Relaxed structures from a DFT study of a vacancy of La next to a vacancy of O in LaAlO3 (R-3c)

They can include metastable forms and reference structures, such as a clean host or a free molecule. Learned potentials proposed many of the starting structures, and made any amorphous part.

A periodic cell (Al32La31O95, charge -1), relaxed in HSEsol:
158
Lattice="0 0 -12.9794 0 -12.2856 4.3265 -10.6397 6.1428 4.3265" pbc="T T T"
La -0.002 -3.07 -11.894
O -1.347 -0.653 -11.841
Al -0.005 -6.125 -10.803
Al -2.658 -1.538 -10.803
La -0.031 0.003 -9.769
La -0.031 -9.218 -9.699
O -0.236 -4.608 -9.733
O -1.307 -2.168 -9.66
La -5.301 0.012 -9.722
O -2.814 0.004 -9.737
La -7.971 4.6 -9.723
Al -5.318 -3.069 -8.65
Al -0.005 -3.089 -8.665
Al -7.977 1.542 -8.644
O -1.347 -8.56 -7.626
La -5.309 -6.148 -7.561
O -2.472 -6.126 -7.594
La -0.002 -6.144 -7.574
O -4.017 -3.95 -7.624
O -5.177 -1.544 -7.581
O -6.68 0.647 -7.626
O -1.273 0.648 -7.641
O -4.062 0.828 -7.62
O -7.751 3.092 -7.599
O -9.328 5.257 -7.637
O -4.014 -8.317 -7.513
O -6.689 -3.728 -7.52
O -1.347 -3.697 -7.498
La -7.899 -1.499 -7.544
La -2.705 -1.459 -7.517
O -9.332 0.938 -7.484
Al -0.003 -9.216 -6.486
Al -2.658 -4.596 -6.496
Al -5.268 0.027 -6.47
Al -7.978 4.598 -6.491
O -1.31 -10.111 -5.477
O -3.978 -5.493 -5.483
O -8.218 -3.06 -5.462
O -6.649 -0.885 -5.48
O -1.247 -0.891 -5.47
O -9.296 3.678 -5.508
O -3.972 -9.865 -5.364
O -5.521 -7.681 -5.404
La -2.688 -7.684 -5.4
O -0.189 -7.687 -5.395
La -5.298 -3.051 -5.399
O -2.813 -3.077 -5.398
La -0.029 -3.106 -5.396
O -4.034 -0.784 -5.36
La -7.972 1.536 -5.407
O -5.544 1.535 -5.407
O -1.311 -5.267 -5.35
O -6.646 -5.245 -5.331
O -9.296 -0.608 -5.308
Al -2.656 -10.749 -4.267
Al -5.325 -6.141 -4.319
Al -0.002 -6.145 -4.324
Al -7.978 -1.527 -4.325
Al -2.657 -1.484 -4.343
La -0.063 -9.17 -3.301
O -2.493 -9.144 -3.341
O -4.006 -7.009 -3.315
O -6.68 -2.46 -3.335
O -1.341 -2.43 -3.315
La -5.23 0.045 -3.306
O -9.332 2.135 -3.331
O -10.367 4.562 -3.276
La -5.23 -9.259 -3.182
O -6.68 -6.753 -3.153
O -1.341 -6.783 -3.174
O -10.449 -4.607 -3.245
La -7.968 -4.607 -3.244
O -5.123 -4.607 -3.245
La -2.667 -4.607 -3.244
O -9.328 -2.185 -3.177
O -4.006 -2.204 -3.173
O -7.752 -0.02 -3.217
La -0.063 -0.044 -3.187
O -4.062 2.245 -3.194
O -6.68 2.426 -3.188
O -2.493 -0.07 -3.148
Al -10.637 5.99 -2.27
Al -5.326 -3.073 -2.17
Al -0.002 -3.069 -2.165
Al -7.977 1.53 -2.171
Al -2.657 -7.73 -2.145
O -6.646 -3.97 -1.158
O -4.034 -8.431 -1.129
La -5.298 -6.163 -1.09
O -2.813 -6.138 -1.089
La -0.029 -6.108 -1.093
O -1.311 -3.948 -1.139
La -7.971 -1.529 -1.092
O -5.521 -1.535 -1.083
La -2.688 -1.53 -1.089
O -0.189 -1.527 -1.092
O -9.292 0.646 -1.141
O -3.972 0.65 -1.125
O -8.214 3.118 -1.111
La -5.301 3.06 -1.093
O -6.649 -8.33 -1.009
O -1.247 -8.324 -1.019
O -8.218 -6.155 -1.026
O -9.301 -3.721 -1.007
O -3.978 -3.722 -1.007
O -6.645 0.924 -0.993
Al -5.268 -9.242 -0.019
Al -7.993 -4.594 0.015
Al -2.658 -4.618 0.007
Al -5.326 0.008 -0.002
Al -0.003 0.002 -0.002
La -2.705 -7.755 1.028
O -6.689 -5.485 1.032
O -1.347 -5.516 1.01
O -9.334 -0.896 1.023
O -4.014 -0.896 1.025
O -6.681 3.704 1.016
La -7.899 -7.715 1.056
O -5.177 -7.669 1.091
O -4.017 -5.263 1.136
O -7.764 -3.055 1.059
La -5.309 -3.066 1.072
O -2.472 -3.087 1.104
O -6.681 -0.632 1.149
O -10.45 1.536 1.082
La -7.967 1.536 1.082
O -5.124 1.536 1.081
La -2.668 1.536 1.082
O -9.334 3.968 1.142
O -1.274 -9.862 1.153
O -9.392 -5.154 1.277
Al -2.656 -10.751 2.105
Al -5.318 -6.146 2.162
Al -7.994 -1.553 2.156
Al -5.326 3.064 2.166
O -9.361 -2.573 3.127
O -2.814 -9.219 3.25
O -6.656 -7.014 3.186
O -1.307 -7.047 3.171
La -7.913 -4.607 3.245
O -5.473 -4.608 3.246
La -2.681 -4.607 3.245
O -3.98 -2.414 3.188
O -6.645 2.146 3.157
O -1.31 -11.39 3.315
O -3.98 -6.802 3.302
O -6.656 -2.202 3.304
O -8.214 -0.047 3.276
O -9.292 2.425 3.305
O -9.362 -6.642 3.363
Al -7.994 -7.661 4.335
Al -2.658 -7.676 4.314
Al -10.637 -2.918 4.434
O -9.392 -4.06 5.215
O -7.764 -6.159 5.431
O -10.367 -1.489 5.438
Al -7.993 -4.62 6.475
O -9.301 -5.494 7.497
